Relaxed structures from a DFT study of Sb on Si's site at the Frank partial of interstitial type in Si (Fd-3m)

They can include metastable forms and reference structures, such as a clean host or a free molecule. Learned potentials proposed many of the starting structures, and made any amorphous part.

The defect in the dipole's cell (SbSi623, charge +1), relaxed in r2SCAN:
624
Lattice="20.0514 -20.3168 -0.0005 20.2121 20.3168 -0.0013 0 0 15.3992" pbc="T T T"
Si 25.359 -12.391 0.02
Si 18.651 -9.749 0.018
Si 14.114 -9.162 0.003
Si 20.899 -9.004 0.039
Si 14.131 -6.77 0.042
Si 25.557 6.788 0.041
Si 18.796 9.019 0.039
Si 25.577 9.18 0.001
Si 21.044 9.77 0.017
Si 14.335 12.396 0.022
Si 25.371 -10.048 0.059
Si 27.655 -9.522 0.103
Si 27.647 -7.141 0.119
Si 20.92 -6.654 0.079
Si 29.911 -6.565 0.133
Si 23.198 -5.969 0.1
Si 16.366 -5.897 0.067
Si 23.238 -3.593 0.14
Si 16.379 -3.517 0.117
Si 11.798 -2.812 0.119
Si 18.657 -2.737 0.128
Si 21.031 2.751 0.128
Si 27.885 2.826 0.118
Si 23.309 3.532 0.117
Si 16.449 3.604 0.14
Si 23.324 5.913 0.066
Si 16.492 5.98 0.1
Si 9.777 6.562 0.132
Si 18.771 6.669 0.078
Si 12.04 7.142 0.119
Si 12.036 9.524 0.103
Si 14.32 10.053 0.059
Si 29.923 -4.169 0.18
Si 25.524 -2.886 0.168
Si 18.706 -0.365 0.191
Si 20.981 0.379 0.192
Si 14.163 2.895 0.167
Si 9.759 4.165 0.176
Si 25.509 -0.464 0.28
Si 14.173 0.474 0.279
Si 11.914 -0.295 0.424
Si 27.767 0.306 0.429
Si 8.302 -1.34 1.471
Si 31.378 1.359 1.473
Si 6.015 -1.136 1.597
Si 35.848 -1.954 1.745
Si 33.739 -1.126 1.658
Si 5.959 1.125 1.655
Si 33.658 1.134 1.653
Si 3.85 1.957 1.738
Si 22.093 18.347 1.731
Si 19.776 -19.148 1.758
Si 17.57 -15.987 1.839
Si 6.386 -4.769 1.839
Si 8.503 -3.636 1.839
Si 37.849 1.987 1.752
Si 31.184 3.657 1.836
Si 22.133 16.006 1.835
Si 19.946 19.157 1.751
Si 24.122 -16.06 1.869
Si 19.764 -15.197 1.855
Si 26.443 -13.251 1.945
Si 13.077 -13.192 1.873
Si 19.758 -12.866 1.898
Si 15.264 -12.224 1.89
Si 21.992 -12.14 1.92
Si 15.272 -9.867 1.926
Si 10.806 -9.574 1.89
Si 17.501 -9.014 1.947
Si 10.854 -7.195 1.886
Si 33.329 -4.741 1.904
Si 35.624 -4.254 1.869
Si 6.365 4.741 1.897
Si 33.298 4.801 1.852
Si 28.834 7.214 1.887
Si 22.192 9.031 1.945
Si 28.883 9.593 1.889
Si 24.42 9.888 1.923
Si 17.706 12.151 1.92
Si 24.43 12.245 1.886
Si 19.939 12.881 1.897
Si 26.612 13.223 1.865
Si 13.249 13.251 1.947
Si 19.939 15.213 1.855
Si 28.738 -10.44 2.031
Si 22.01 -9.805 1.961
Si 24.285 -9.18 1.986
Si 30.996 -7.495 2.042
Si 24.304 -6.817 2.022
Si 17.516 -6.653 1.988
Si 26.584 -6.202 2.047
Si 12.975 -6.03 1.97
Si 19.778 -5.879 2.007
Si 12.965 -3.594 2.034
Si 19.809 -3.516 2.049
Si 15.225 -2.735 2.049
Si 24.462 2.749 2.049
Si 19.879 3.53 2.049
Si 26.721 3.61 2.035
Si 19.912 5.893 2.006
Si 26.714 6.048 1.969
Si 13.106 6.208 2.047
Si 22.174 6.669 1.987
Si 15.386 6.826 2.021
Si 8.695 7.497 2.042
Si 15.408 9.189 1.986
Si 17.683 9.816 1.961
Si 10.953 10.443 2.032
Si 26.617 -3.794 2.083
Si 28.895 -3.152 2.138
Si 22.096 -2.786 2.068
Si 22.119 -0.41 2.124
Si 17.567 0.423 2.124
Si 17.592 2.799 2.067
Si 10.792 3.157 2.136
Si 13.07 3.801 2.083
Si 15.302 -0.34 2.176
Si 24.384 0.354 2.178
Si 28.807 -0.712 2.426
Si 10.879 0.719 2.423
Si 8.83 -0.071 3.334
Si 30.858 0.079 3.335
Si 5.04 -1.928 3.544
Si 32.529 -1.59 3.575
Si 2.886 -1.159 3.647
Si 36.816 1.169 3.647
Si 7.16 1.596 3.574
Si 34.662 1.945 3.568
Si 20.778 -18.34 3.687
Si 36.848 -1.144 3.666
Si 2.86 1.154 3.666
Si 18.934 18.352 3.679
Si 20.839 -15.997 3.776
Si 23.054 -15.259 3.797
Si 16.469 -15.223 3.768
Si 16.432 -12.901 3.809
Si 23.081 -12.946 3.842
Si 18.645 -12.095 3.827
Si 11.951 -10.225 3.818
Si 9.705 -6.54 3.801
Si 5.183 -4.218 3.756
Si 9.727 -4.15 3.786
Si 32.242 -3.877 3.821
Si 7.448 3.882 3.819
Si 29.96 4.168 3.787
Si 34.512 4.236 3.756
Si 29.984 6.56 3.8
Si 32.116 7.729 3.799
Si 27.736 10.25 3.815
Si 21.05 12.11 3.825
Si 27.783 12.614 3.794
Si 23.263 12.918 3.807
Si 16.614 12.955 3.841
Si 23.227 15.24 3.765
Si 16.645 15.269 3.798
Si 18.861 16.01 3.774
Si 25.36 -12.39 3.87
Si 25.372 -10.047 3.908
Si 18.648 -9.754 3.868
Si 14.113 -9.161 3.854
Si 20.897 -9.007 3.889
Si 14.131 -6.769 3.892
Si 20.919 -6.656 3.929
Si 23.198 -5.969 3.95
Si 16.366 -5.897 3.917
Si 23.324 5.913 3.915
Si 16.493 5.98 3.949
Si 18.771 6.669 3.928
Si 25.557 6.788 3.89
Si 18.796 9.019 3.889
Si 25.577 9.18 3.851
Si 21.044 9.77 3.867
Si 14.32 10.054 3.909
Si 14.335 12.397 3.872
Si 27.656 -9.519 3.953
Si 27.65 -7.137 3.969
Si 29.914 -6.558 3.982
Si 29.93 -4.161 4.027
Si 23.239 -3.593 3.99
Si 16.379 -3.517 3.967
Si 25.524 -2.885 4.017
Si 11.798 -2.812 3.969
Si 18.657 -2.737 3.978
Si 18.706 -0.365 4.041
Si 20.98 0.379 4.041
Si 21.031 2.751 3.977
Si 27.89 2.826 3.968
Si 14.163 2.895 4.017
Si 23.309 3.533 3.967
Si 16.449 3.604 3.989
Si 9.759 4.165 4.026
Si 9.777 6.562 3.982
Si 12.04 7.143 3.969
Si 12.036 9.525 3.953
Si 25.513 -0.463 4.128
Si 14.173 0.474 4.129
Si 11.914 -0.295 4.274
Si 27.772 0.308 4.274
Si 8.304 -1.34 5.322
Si 31.387 1.356 5.321
Si 6.016 -1.137 5.447
Si 33.736 -1.116 5.503
Si 5.964 1.125 5.505
Si 33.673 1.144 5.451
Si 19.757 -19.148 5.6
Si 35.845 -1.948 5.588
Si 3.858 1.958 5.589
Si 37.822 1.982 5.581
Si 22.093 18.347 5.581
Si 19.946 19.158 5.599
Si 24.124 -16.059 5.719
Si 17.566 -15.993 5.685
Si 19.761 -15.2 5.704
Si 13.079 -13.201 5.716
Si 19.756 -12.869 5.747
Si 15.263 -12.227 5.737
Si 10.803 -9.568 5.74
Si 10.853 -7.191 5.737
Si 6.386 -4.769 5.69
Si 33.329 -4.734 5.748
Si 35.624 -4.249 5.718
Si 8.504 -3.636 5.689
Si 31.187 3.652 5.687
Si 6.367 4.741 5.747
Si 33.303 4.789 5.687
Si 28.834 7.214 5.734
Si 28.883 9.593 5.739
Si 24.43 12.245 5.736
Si 19.939 12.882 5.746
Si 26.612 13.223 5.715
Si 19.938 15.213 5.703
Si 22.132 16.006 5.684
Si 26.444 -13.25 5.794
Si 21.991 -12.141 5.769
Si 15.271 -9.87 5.775
Si 22.009 -9.806 5.811
Si 24.285 -9.181 5.835
Si 17.5 -9.015 5.796
Si 17.516 -6.654 5.838
Si 12.974 -6.029 5.82
Si 26.714 6.048 5.818
Si 22.174 6.669 5.837
Si 22.192 9.031 5.795
Si 15.408 9.189 5.835
Si 17.683 9.817 5.811
Si 24.42 9.888 5.773
Si 17.705 12.152 5.769
Si 13.249 13.257 5.795
Si 28.739 -10.439 5.881
Si 30.997 -7.493 5.89
Si 24.304 -6.817 5.871
Si 26.584 -6.201 5.897
Si 19.778 -5.88 5.857
Si 26.618 -3.793 5.932
Si 12.965 -3.593 5.884
Si 19.808 -3.517 5.899
Si 22.096 -2.787 5.917
Si 15.225 -2.735 5.899
Si 24.463 2.749 5.898
Si 17.592 2.799 5.917
Si 19.879 3.53 5.898
Si 26.722 3.61 5.882
Si 13.07 3.801 5.933
Si 19.913 5.893 5.856
Si 13.107 6.208 5.897
Si 15.386 6.826 5.871
Si 8.695 7.498 5.891
Si 10.953 10.444 5.881
Si 28.896 -3.15 5.985
Si 22.119 -0.41 5.973
Si 15.302 -0.34 6.026
Si 17.567 0.423 5.974
Si 24.384 0.353 6.025
Si 10.792 3.157 5.986
Si 28.808 -0.711 6.271
Si 10.879 0.719 6.273
Si 8.83 -0.071 7.185
Si 30.858 0.08 7.18
Si 5.04 -1.928 7.394
Si 32.529 -1.588 7.421
Si 7.16 1.595 7.426
Si 34.662 1.947 7.376
Si 20.776 -18.34 7.523
Si 2.885 -1.159 7.496
Si 36.848 -1.144 7.509
Si 2.859 1.154 7.51
Si 36.814 1.169 7.493
Si 18.933 18.352 7.527
Si 20.839 -15.998 7.622
Si 23.054 -15.259 7.646
Si 16.469 -15.223 7.614
Si 5.183 -4.217 7.605
Si 9.727 -4.15 7.638
Si 29.96 4.169 7.632
Si 34.512 4.236 7.599
Si 29.984 6.561 7.649
Si 32.116 7.729 7.639
Si 27.783 12.614 7.644
Si 23.227 15.24 7.615
Si 16.645 15.269 7.645
Si 18.861 16.01 7.623
Si 16.432 -12.901 7.656
Si 23.081 -12.946 7.69
Si 25.36 -12.39 7.72
Si 18.645 -12.095 7.675
Si 11.951 -10.225 7.664
Si 18.648 -9.755 7.717
Si 14.113 -9.161 7.701
Si 20.897 -9.007 7.738
Si 14.131 -6.769 7.741
Si 9.705 -6.54 7.653
Si 32.242 -3.875 7.668
Si 7.448 3.882 7.669
Si 25.557 6.788 7.74
Si 18.796 9.019 7.738
Si 25.577 9.18 7.701
Si 21.044 9.77 7.717
Si 27.736 10.25 7.664
Si 21.05 12.11 7.675
Si 14.335 12.396 7.718
Si 23.263 12.919 7.657
Si 16.614 12.955 7.69
Si 25.372 -10.047 7.758
Si 27.656 -9.52 7.802
Si 27.65 -7.138 7.818
Si 20.918 -6.657 7.778
Si 29.914 -6.559 7.83
Si 23.197 -5.97 7.799
Si 16.366 -5.897 7.766
Si 23.238 -3.594 7.839
Si 16.379 -3.517 7.817
Si 11.798 -2.812 7.819
Si 18.657 -2.737 7.827
Si 21.031 2.751 7.827
Si 27.889 2.827 7.817
Si 23.309 3.532 7.816
Si 16.449 3.604 7.839
Si 23.324 5.913 7.765
Si 16.493 5.98 7.799
Si 9.777 6.562 7.831
Si 18.771 6.669 7.778
Si 12.04 7.143 7.819
Si 12.036 9.525 7.802
Si 14.32 10.053 7.757
Si 29.93 -4.162 7.873
Si 25.523 -2.886 7.865
Si 18.706 -0.365 7.891
Si 20.981 0.379 7.891
Si 14.163 2.895 7.867
Si 9.759 4.165 7.876
Si 25.51 -0.465 7.976
Si 14.173 0.474 7.979
Si 11.913 -0.295 8.124
Si 27.767 0.306 8.117
Si 8.303 -1.34 9.172
Si 31.375 1.361 9.168
Si 6.015 -1.136 9.297
Si 33.738 -1.121 9.349
Si 33.661 1.138 9.252
Si 19.773 -19.148 9.442
Si 35.847 -1.953 9.431
Si 5.959 1.125 9.355
Si 3.85 1.957 9.438
Si 37.845 1.986 9.413
Si 22.093 18.347 9.431
Si 19.946 19.158 9.446
Si 17.57 -15.988 9.53
Si 6.386 -4.769 9.54
Si 8.503 -3.636 9.539
Si 31.184 3.659 9.536
Si 33.297 4.802 9.523
Si 22.132 16.006 9.534
Si 24.122 -16.06 9.568
Si 19.764 -15.197 9.552
Si 26.443 -13.251 9.644
Si 13.077 -13.191 9.559
Si 19.758 -12.866 9.595
Si 15.264 -12.224 9.584
Si 21.992 -12.141 9.618
Si 15.271 -9.867 9.623
Si 10.806 -9.574 9.591
Si 17.501 -9.014 9.645
Si 10.854 -7.194 9.587
Si 33.329 -4.741 9.591
Si 35.624 -4.253 9.568
Si 6.366 4.741 9.597
Si 28.833 7.216 9.582
Si 22.192 9.031 9.645
Si 28.883 9.595 9.588
Si 24.42 9.888 9.623
Si 17.706 12.151 9.617
Si 24.43 12.245 9.586
Si 19.939 12.882 9.596
Si 26.612 13.223 9.565
Si 13.249 13.251 9.642
Si 19.938 15.213 9.552
Si 28.738 -10.44 9.73
Si 22.009 -9.806 9.66
Si 24.285 -9.182 9.685
Si 30.996 -7.495 9.739
Si 24.302 -6.819 9.721
Si 17.516 -6.653 9.687
Si 26.582 -6.204 9.746
Si 12.975 -6.03 9.67
Si 19.778 -5.88 9.706
Si 12.965 -3.594 9.734
Si 19.808 -3.517 9.748
Si 15.225 -2.735 9.749
Si 24.462 2.749 9.748
Si 19.879 3.53 9.748
Si 26.72 3.611 9.73
Si 19.912 5.893 9.706
Si 26.714 6.049 9.668
Si 13.106 6.208 9.747
Si 22.174 6.669 9.686
Si 15.386 6.826 9.721
Si 8.695 7.497 9.741
Si 15.408 9.189 9.685
Si 17.683 9.816 9.66
Si 10.953 10.443 9.73
Si 26.613 -3.798 9.781
Si 28.891 -3.16 9.832
Si 22.096 -2.787 9.767
Si 22.119 -0.41 9.823
Si 17.567 0.423 9.823
Si 17.592 2.799 9.767
Si 10.792 3.157 9.835
Si 13.07 3.801 9.782
Si 15.302 -0.34 9.876
Si 24.384 0.353 9.875
Si 28.789 -0.723 10.113
Si 10.878 0.719 10.123
Si 8.829 -0.07 11.034
Si 30.837 0.063 11.01
Si 34.756 2.027 11.077
Si 5.038 -1.928 11.244
Si 32.507 -1.61 11.245
Si 2.884 -1.158 11.346
Si 36.858 1.166 11.331
Si 7.158 1.596 11.275
Si 20.769 -18.339 11.378
Si 36.844 -1.148 11.352
Si 2.853 1.155 11.363
Si 34.519 4.286 11.436
Si 18.934 18.353 11.377
Si 20.836 -15.997 11.473
Si 23.053 -15.26 11.496
Si 16.485 -15.204 11.461
Si 16.438 -12.886 11.505
Si 23.08 -12.946 11.54
Si 18.651 -12.088 11.524
Si 11.954 -10.229 11.517
Si 9.705 -6.541 11.502
Si 5.182 -4.217 11.455
Si 9.727 -4.15 11.487
Si 32.234 -3.898 11.512
Si 7.447 3.882 11.519
Si 29.95 4.181 11.476
Si 29.982 6.569 11.498
Si 32.121 7.722 11.493
Si 27.736 10.25 11.514
Si 21.05 12.11 11.524
Si 27.783 12.614 11.494
Si 23.262 12.919 11.507
Si 16.615 12.951 11.539
Si 23.227 15.24 11.465
Si 16.647 15.264 11.492
Si 18.861 16.009 11.473
Si 25.359 -12.392 11.57
Si 25.371 -10.049 11.608
Si 18.651 -9.75 11.567
Si 14.114 -9.162 11.552
Si 20.899 -9.005 11.588
Si 14.131 -6.77 11.591
Si 20.919 -6.655 11.628
Si 23.198 -5.969 11.649
Si 16.366 -5.897 11.616
Si 23.323 5.913 11.615
Si 16.492 5.98 11.649
Si 18.771 6.669 11.628
Si 25.557 6.788 11.59
Si 18.796 9.019 11.588
Si 25.577 9.18 11.551
Si 21.044 9.77 11.567
Si 14.32 10.053 11.608
Si 14.335 12.396 11.568
Si 27.655 -9.522 11.652
Si 27.647 -7.141 11.668
Si 29.911 -6.565 11.68
Si 29.921 -4.169 11.724
Si 23.237 -3.594 11.689
Si 16.379 -3.517 11.667
Si 25.523 -2.888 11.716
Si 11.798 -2.812 11.669
Si 18.657 -2.737 11.677
Si 18.706 -0.365 11.741
Si 20.981 0.379 11.741
Si 21.031 2.751 11.677
Si 27.885 2.827 11.666
Si 14.163 2.895 11.716
Si 23.308 3.532 11.666
Si 16.449 3.604 11.689
Si 9.759 4.165 11.726
Si 9.776 6.562 11.681
Si 12.04 7.142 11.669
Si 12.036 9.524 11.652
Si 25.509 -0.466 11.828
Si 14.173 0.474 11.828
Si 11.913 -0.295 11.974
Si 27.768 0.301 11.971
Si 8.302 -1.34 13.021
Si 31.196 1.348 13.019
Si 6.015 -1.136 13.146
Si 33.709 -1.289 13.198
Si 5.958 1.125 13.205
Sb 33.702 1.179 13.158
Si 19.756 -19.145 13.298
Si 35.871 -1.966 13.287
Si 3.85 1.958 13.288
Si 37.824 1.997 13.278
Si 22.091 18.349 13.28
Si 19.943 19.16 13.298
Si 24.122 -16.059 13.418
Si 17.565 -15.979 13.385
Si 19.764 -15.196 13.403
Si 13.081 -13.208 13.415
Si 19.758 -12.865 13.446
Si 15.266 -12.227 13.436
Si 10.805 -9.573 13.44
Si 10.854 -7.194 13.436
Si 6.386 -4.768 13.389
Si 33.328 -4.74 13.448
Si 35.631 -4.266 13.419
Si 8.503 -3.636 13.389
Si 31.161 3.667 13.384
Si 6.365 4.741 13.447
Si 33.303 4.774 13.385
Si 28.833 7.216 13.435
Si 28.883 9.594 13.439
Si 24.43 12.245 13.435
Si 19.939 12.882 13.446
Si 26.612 13.223 13.414
Si 19.938 15.213 13.402
Si 22.131 16.007 13.384
Si 26.443 -13.251 13.494
Si 21.992 -12.14 13.469
Si 15.271 -9.869 13.474
Si 22.01 -9.805 13.51
Si 24.285 -9.182 13.535
Si 17.501 -9.014 13.496
Si 17.515 -6.653 13.537
Si 12.975 -6.031 13.52
Si 26.713 6.048 13.518
Si 22.174 6.669 13.536
Si 22.192 9.031 13.495
Si 15.408 9.189 13.535
Si 17.683 9.816 13.51
Si 24.42 9.888 13.473
Si 17.706 12.151 13.468
Si 13.249 13.25 13.494
Si 28.738 -10.44 13.58
Si 30.996 -7.495 13.591
Si 24.302 -6.819 13.571
Si 26.582 -6.205 13.597
Si 19.778 -5.88 13.556
Si 26.612 -3.798 13.632
Si 12.965 -3.594 13.584
Si 19.808 -3.516 13.598
Si 22.096 -2.787 13.617
Si 15.225 -2.735 13.599
Si 24.461 2.749 13.598
Si 17.592 2.799 13.617
Si 19.879 3.53 13.598
Si 26.72 3.61 13.583
Si 13.07 3.801 13.632
Si 19.912 5.893 13.556
Si 13.106 6.208 13.597
Si 15.386 6.826 13.571
Si 8.695 7.497 13.591
Si 10.953 10.442 13.581
Si 28.891 -3.165 13.686
Si 22.119 -0.41 13.673
Si 15.302 -0.34 13.726
Si 17.567 0.423 13.673
Si 24.384 0.353 13.726
Si 10.792 3.157 13.685
Si 28.787 -0.729 13.978
Si 10.878 0.719 13.973
Si 8.829 -0.07 14.884
Si 30.835 0.056 14.904
Si 5.038 -1.927 15.093
Si 32.512 -1.609 15.145
Si 7.158 1.596 15.124
Si 20.768 -18.339 15.229
Si 2.884 -1.158 15.196
Si 36.845 -1.151 15.22
Si 2.852 1.155 15.211
Si 36.875 1.162 15.21
Si 18.935 18.351 15.228
Si 20.837 -15.997 15.324
Si 23.053 -15.26 15.346
Si 16.485 -15.203 15.32
Si 5.182 -4.217 15.305
Si 9.727 -4.151 15.336
Si 34.765 2.016 15.281
Si 29.95 4.176 15.341
Si 34.517 4.294 15.319
Si 32.121 7.721 15.344
Si 27.783 12.614 15.344
Si 23.227 15.24 15.314
Si 18.863 16.008 15.324
Si 16.439 -12.885 15.36
Si 23.08 -12.946 15.391
Si 18.652 -12.087 15.376
Si 11.954 -10.23 15.364
Si 9.705 -6.541 15.351
Si 32.236 -3.898 15.376
Si 7.447 3.881 15.368
Si 29.983 6.566 15.35
Si 27.736 10.25 15.365
Si 21.05 12.11 15.375
Si 23.262 12.919 15.356
Si 16.615 12.951 15.392
Si 16.648 15.264 15.351
